Relaxed point defects in TaNbC2 (R-3m)

Each is one defect in a periodic cell, named by the atoms that it adds and removes. Nearby atoms may have rearranged, and its site needn't be the most stable one. Unless it was free, the lattice is the bulk crystal's, which may come from another functional.

Ba in place of one Nb atom (BaC30Nb14Ta15), relaxed in r2SCAN:
60
Lattice="-4.743 -8.215 0 4.743 -6.3895 -5.167 7.9049 0.9128 5.167" pbc="T T T"
Ta 3.166 -9.133 -5.153
Ta 1.584 -11.843 -5.108
Ta 4.725 -6.406 -5.098
C 1.577 -13.69 -3.877
C 3.178 -10.949 -3.876
C 4.741 -8.228 -3.873
Nb 3.177 -12.783 -2.592
Nb -1.567 -10.098 -2.589
Nb 1.568 -10.034 -2.589
Nb 4.756 -10.048 -2.578
Nb 0.068 -7.298 -2.609
Nb 3.147 -7.298 -2.575
Nb 6.349 -7.318 -2.585
Nb 4.718 -4.548 -2.582
C 1.582 -11.853 -1.294
C -0.041 -9.103 -1.328
C 3.146 -9.133 -1.291
C 6.329 -9.134 -1.266
C 1.576 -6.39 -1.277
C 4.747 -6.391 -1.29
C 7.924 -6.39 -1.28
C 3.159 -3.648 -1.272
C 4.731 -11.864 -1.249
C 0.013 -3.658 -1.238
C -3.187 -9.28 -1.126
C -1.45 -6.3 -1.135
Ta 4.74 -8.238 -0.059
Ta 3.141 -5.466 -0.057
Ta 6.342 -5.46 -0.069
Ta 3.158 -10.948 -0.014
Ta 6.275 -10.93 0.046
Ta 1.528 -8.236 -0.032
Ta 7.954 -8.239 -0.046
Ta 0.053 -5.456 0.032
Ta 9.486 -5.477 0
Ta 1.589 -2.798 0.033
Ta 4.735 -2.678 -0.033
Ta -1.56 -8.226 0.057
C 3.031 -7.392 1.135
C 6.455 -7.366 1.117
C 4.768 -4.412 1.126
C 9.498 -7.304 1.249
C 6.311 -1.819 1.238
C 4.701 -10.018 1.283
C 7.9 -10.034 1.266
C 0.005 -7.302 1.277
C 1.622 -4.589 1.328
C 7.897 -4.56 1.254
C 11.048 -4.563 1.28
C 3.165 -1.828 1.272
Nb 3.119 -9.191 2.589
Nb 1.513 -6.393 2.609
Ba 4.743 -6.389 2.584
Nb 9.483 -3.65 2.585
Nb 3.148 -3.594 2.589
Nb 6.367 -3.588 2.578
Nb 4.746 -0.914 2.582
C 4.785 -2.761 3.884
C 6.332 -0.004 3.913
C 3.031 -5.413 4.05
